Relaxed crystal structures

Sm3Os (Pnma), relaxed in r2SCAN:
{"group": "Pnma", "cell": {"a": 7.418, "b": 9.348, "c": 6.527}, "sites": [["Sm", "4c", 0.046, 0.25, 0.1337], ["Sm", "8d", 0.1732, 0.0659, 0.6723], ["Os", "4c", 0.3881, 0.25, 0.9623]]}

SmOs2Si2 (I4/mmm), relaxed in r2SCAN:
{"group": "I4/mmm", "cell": {"a": 4.182, "c": 9.756}, "sites": [["Sm", "2a", 0, 0, 0], ["Os", "4d", 0, 0.5, 0.25], ["Si", "4e", 0, 0, 0.3683]]}

SmOsAl4Ge2 (R-3m), relaxed in r2SCAN:
{"group": "R-3m", "cell": {"a": 4.106, "c": 32.076}, "sites": [["Sm", "3b", 0, 0, 0.5], ["Os", "3a", 0, 0, 0], ["Al", "6c", 0, 0, 0.0792], ["Al", "6c", 0, 0, 0.3065], ["Ge", "6c", 0, 0, 0.2226]]}

Sm2Mg3Os (P4/mmm), relaxed in r2SCAN:
{"group": "P4/mmm", "cell": {"a": 3.42, "c": 12.616}, "sites": [["Os", "1a", 0, 0, 0], ["Sm", "2h", 0.5, 0.5, 0.1359], ["Mg", "2g", 0, 0, 0.3463], ["Mg", "1d", 0.5, 0.5, 0.5]]}

Sm2Mg3Os (P4/mmm), relaxed in PBEsol:
{"group": "P4/mmm", "cell": {"a": 3.375, "c": 12.673}, "sites": [["Os", "1a", 0, 0, 0], ["Sm", "2h", 0.5, 0.5, 0.1348], ["Mg", "2g", 0, 0, 0.3415], ["Mg", "1d", 0.5, 0.5, 0.5]]}

Li7Sm2Os (P4/mmm), relaxed in r2SCAN:
{"group": "P4/mmm", "cell": {"a": 3.446, "c": 19.245}, "sites": [["Os", "1a", 0, 0, 0], ["Sm", "2h", 0.5, 0.5, 0.088], ["Li", "2g", 0, 0, 0.228], ["Li", "2h", 0.5, 0.5, 0.3172], ["Li", "2g", 0, 0, 0.4095], ["Li", "1d", 0.5, 0.5, 0.5]]}

Li11Sm3Os2 (P4/mmm), relaxed in r2SCAN:
{"group": "P4/mmm", "cell": {"a": 3.442, "c": 29.575}, "sites": [["Sm", "1c", 0.5, 0.5, 0], ["Os", "2g", 0, 0, 0.0627], ["Sm", "2h", 0.5, 0.5, 0.1171], ["Li", "2g", 0, 0, 0.2057], ["Li", "2h", 0.5, 0.5, 0.2625], ["Li", "2g", 0, 0, 0.3231], ["Li", "2h", 0.5, 0.5, 0.3821], ["Li", "2g", 0, 0, 0.4418], ["Li", "1d", 0.5, 0.5, 0.5]]}

Li6SmOs (P4/nmm), relaxed in r2SCAN:
{"group": "P4/nmm", "origin": 2, "cell": {"a": 3.063, "c": 36.148}, "sites": [["Os", "2c", 0.25, 0.25, 0.0201], ["Sm", "2c", 0.25, 0.25, 0.9192], ["Li", "2c", 0.25, 0.25, 0.16], ["Li", "2c", 0.25, 0.25, 0.7766], ["Li", "2c", 0.25, 0.25, 0.2842], ["Li", "2c", 0.25, 0.25, 0.6543], ["Li", "2c", 0.25, 0.25, 0.408], ["Li", "2c", 0.25, 0.25, 0.5303]]}

LiSmOs (P4/nmm), no spin, relaxed in r2SCAN:
{"group": "P4/nmm", "origin": 2, "cell": {"a": 3.09, "c": 13.471}, "sites": [["Os", "2c", 0.25, 0.25, 0.0527], ["Sm", "2c", 0.25, 0.25, 0.7859], ["Li", "2c", 0.25, 0.25, 0.42]]}
